Relaxed structures: Im-3m Na(110) on Pnma NiGe(001)

9 cells of Na(110) on 6 of NiGe(001), with [1-12] along [010]; the film is strained by +0.3% and −2.2% in the plane and +1.0% along its normal. The learned potential PET-MAD placed the film on the substrate, for up to three pairs of terminations. DFT then relaxed up to 6 Å on each side of the interface, with the rest of the substrate held and the rest of the film rigid, and the same atoms of each slab alone.

The interface (Ge48Na36Ni48), relaxed in r2SCAN+rVV10:
132
Lattice="10.2771 0 0 0 10.6304 0 0 0 34.56" pbc="T T F"
Ge 0.861 1.619 6.651
Ge 4.287 1.619 6.651
Ge 7.713 1.619 6.651
Ge 0.861 6.934 6.651
Ge 4.287 6.934 6.651
Ge 7.713 6.934 6.651
Ni 2.572 0.124 7.202
Ni 5.998 0.124 7.202
Ni 9.423 0.124 7.202
Ni 2.572 5.44 7.202
Ni 5.998 5.44 7.202
Ni 9.423 5.44 7.202
Ni 2.572 2.711 7.781
Ni 5.998 2.711 7.781
Ni 9.424 2.711 7.781
Ni 2.572 8.026 7.781
Ni 5.998 8.026 7.781
Ni 9.424 8.026 7.781
Ge 0.86 4.287 8.304
Ge 4.285 4.287 8.304
Ge 7.711 4.287 8.304
Ge 0.86 9.603 8.304
Ge 4.285 9.603 8.304
Ge 7.711 9.603 8.304
Ge 2.572 1.052 9.409
Ge 5.998 1.052 9.409
Ge 9.424 1.052 9.409
Ge 2.572 6.367 9.409
Ge 5.998 6.367 9.409
Ge 9.424 6.367 9.409
Ni 0.858 2.647 9.98
Ni 4.283 2.647 9.98
Ni 7.709 2.647 9.98
Ni 0.858 7.962 9.98
Ni 4.283 7.962 9.98
Ni 7.709 7.962 9.98
Ni 0.859 5.281 10.629
Ni 4.285 5.281 10.629
Ni 7.711 5.281 10.629
Ni 0.859 10.596 10.629
Ni 4.285 10.596 10.629
Ni 7.711 10.596 10.629
Ge 2.57 3.677 11.262
Ge 5.996 3.677 11.262
Ge 9.421 3.677 11.262
Ge 2.57 8.993 11.262
Ge 5.996 8.993 11.262
Ge 9.421 8.993 11.262
Ge 0.87 1.642 12.245
Ge 4.283 6.959 12.246
Ge 4.267 1.623 12.272
Ge 7.714 1.633 12.259
Ge 0.867 6.933 12.279
Ge 7.702 6.948 12.255
Ni 2.534 0.018 12.883
Ni 5.995 0.038 12.875
Ni 9.451 0.034 12.856
Ni 2.62 5.342 12.874
Ni 5.983 5.34 12.866
Ni 9.392 5.347 12.882
Ni 5.997 2.619 13.547
Ni 9.438 2.734 13.487
Ni 5.984 8.044 13.493
Ni 2.558 2.646 13.558
Ni 9.416 7.931 13.55
Ni 2.59 7.959 13.558
Ge 0.882 4.329 14.055
Ge 7.68 4.281 14.141
Ge 4.259 9.635 14.106
Ge 7.731 9.607 14.072
Ge 4.294 4.241 14.152
Ge 0.848 9.558 14.159
Ge 9.511 1.175 15.154
Ge 5.965 6.463 15.15
Ge 2.412 1.036 15.334
Ge 6.108 1.022 15.344
Ge 9.279 6.337 15.359
Ge 2.759 6.367 15.351
Ni 0.871 7.854 15.736
Ni 7.64 8.002 15.726
Ni 4.252 2.554 15.753
Ni 7.78 2.645 15.77
Ni 0.85 2.783 15.759
Ni 4.352 8.077 15.807
Ni 0.905 5.264 16.164
Ni 8.04 10.471 16.224
Ni 4.237 10.565 16.236
Ni 4.579 5.109 16.329
Ni 7.38 5.139 16.341
Ni 0.595 10.437 16.354
Ge 2.634 3.847 17.002
Ge 9.364 4.006 17.003
Ge 2.491 9.095 16.973
Ge 6.084 9.337 17.024
Ge 6.003 3.396 17.211
Ge 9.404 8.766 17.18
Na 4.068 1.469 18.61
Na 0.796 6.452 18.617
Na 7.4 7.138 18.575
Na 7.558 0.873 18.684
Na 0.732 2.354 18.736
Na 4.301 4.978 19.22
Na 4.262 8.502 19.167
Na 0.798 9.737 19.367
Na 7.772 4.036 19.462
Na 2.416 3.754 21.875
Na 9.248 8.487 21.9
Na 6.013 9.824 21.883
Na 2.614 0.281 22.036
Na 9.378 1.474 22
Na 5.845 2.676 21.978
Na 2.477 7.333 22.012
Na 9.478 5.064 22.092
Na 5.985 6.269 22.066
Na 7.661 0.295 24.884
Na 4.236 1.476 24.884
Na 0.81 2.658 24.884
Na 7.661 3.839 24.884
Na 4.236 5.02 24.884
Na 0.81 6.201 24.884
Na 7.661 7.382 24.884
Na 4.236 8.563 24.884
Na 0.81 9.744 24.884
Na 2.523 0.299 27.868
Na 9.374 1.48 27.868
Na 5.949 2.661 27.868
Na 2.523 3.843 27.868
Na 9.374 5.024 27.868
Na 5.949 6.205 27.868
Na 2.523 7.386 27.868
Na 9.374 8.567 27.868
Na 5.949 9.748 27.868

The strained slab of Im-3m Na(110) alone (Na36), relaxed in r2SCAN+rVV10:
36
Lattice="10.2771 0 0 0 10.6304 0 0 0 22.4" pbc="T T F"
Na 7.668 0.305 6.723
Na 4.242 1.486 6.723
Na 0.817 2.667 6.723
Na 7.668 3.848 6.723
Na 4.242 5.029 6.723
Na 0.817 6.21 6.723
Na 7.668 7.392 6.723
Na 4.242 8.573 6.723
Na 0.817 9.754 6.723
Na 2.53 0.305 9.71
Na 9.381 1.486 9.71
Na 5.955 2.667 9.71
Na 2.53 3.848 9.71
Na 9.381 5.029 9.71
Na 5.955 6.21 9.71
Na 2.53 7.392 9.71
Na 9.381 8.573 9.71
Na 5.955 9.754 9.71
Na 7.669 0.299 12.693
Na 4.244 1.48 12.693
Na 0.818 2.662 12.693
Na 7.669 3.843 12.693
Na 4.244 5.024 12.693
Na 0.818 6.205 12.693
Na 7.669 7.386 12.693
Na 4.244 8.567 12.693
Na 0.818 9.749 12.693
Na 2.531 0.303 15.677
Na 9.382 1.484 15.677
Na 5.957 2.666 15.677
Na 2.531 3.847 15.677
Na 9.382 5.028 15.677
Na 5.957 6.209 15.677
Na 2.531 7.39 15.677
Na 9.382 8.572 15.677
Na 5.957 9.753 15.677
